Relaxed surfaces of W3MoSe8 (P-6m2)

Miller indices refer to the conventional cell with roughly a = 3.3 Å, c = 29.4 Å. A slab's termination, or an adsorbate's site, needn't be the most stable one. Unless it was free, the lattice is the bulk crystal's, which may come from another functional.

A (0001) slab (1 Mo, 8 Se and 3 W atoms), relaxed in r2SCAN+rVV10 with the first 6 atoms held:
12
Lattice="3.2352 0 0 -1.6176 2.8017 0 0 0 36.8522" pbc="T T F"
Se 0 1.868 13.639
Mo 0 0 15.293
Se 0 1.868 16.946
Se 0 0 19.879
W 0 1.868 21.548
Se 0 0 23.215
Se 0 0 7.014
W 0 1.868 8.702
Se 0 0 10.392
Se 0 1.868 26.465
W 0 0 28.154
Se 0 1.868 29.842

A (0001) slab (1 Mo, 8 Se and 3 W atoms), relaxed in r2SCAN+rVV10 with the first 6 atoms held:
12
Lattice="3.2352 0 0 -1.6176 2.8017 0 0 0 36.8505" pbc="T T F"
Se 0 0 13.61
W 0 1.868 15.278
Se 0 0 16.946
Se 0 1.868 19.877
W 0 0 21.545
Se 0 1.868 23.213
Se 0 1.868 6.979
Mo 0 0 8.659
Se 0 1.868 10.342
Se 0 0 26.484
W 0 1.868 28.174
Se 0 0 29.861

A (0001) slab (2 Mo, 16 Se and 6 W atoms), relaxed in r2SCAN+rVV10 with the first 12 atoms held:
24
Lattice="3.2352 0 0 -1.6176 2.8017 0 0 0 61.894" pbc="T T F"
Se 0 1.868 19.877
W 0 0 21.545
Se 0 1.868 23.213
Se 0 0 26.144
W 0 1.868 27.812
Se 0 0 29.481
Se 0 1.868 32.413
Mo 0 0 34.067
Se 0 1.868 35.721
Se 0 0 38.653
W 0 1.868 40.322
Se 0 0 41.99
Se 0 1.868 6.615
Mo 0 0 8.296
Se 0 1.868 9.978
Se 0 0 13.237
W 0 1.868 14.926
Se 0 0 16.616
Se 0 1.868 45.25
W 0 0 46.939
Se 0 1.868 48.628
Se 0 0 51.888
W 0 1.868 53.578
Se 0 0 55.266

A (0001) slab (2 Mo, 16 Se and 6 W atoms), relaxed in r2SCAN+rVV10 with the first 12 atoms held:
24
Lattice="3.3038 0 0 -1.6519 2.8612 0 0 0 64.3013" pbc="T T F"
Se 0 1.907 20.588
Mo 0 0 22.245
Se 0 1.907 23.902
Se 0 0 27.181
W 0 1.907 28.844
Se 0 0 30.508
Se 0 1.907 33.794
W 0 0 35.457
Se 0 1.907 37.12
Se 0 0 40.406
W 0 1.907 42.069
Se 0 0 43.733
Se 0 1.907 7.477
W 0 0 9.14
Se 0 1.907 10.804
Se 0 0 14.042
W 0 1.907 15.706
Se 0 0 17.37
Se 0 1.907 46.953
Mo 0 0 48.611
Se 0 1.907 50.269
Se 0 0 53.504
W 0 1.907 55.168
Se 0 0 56.83
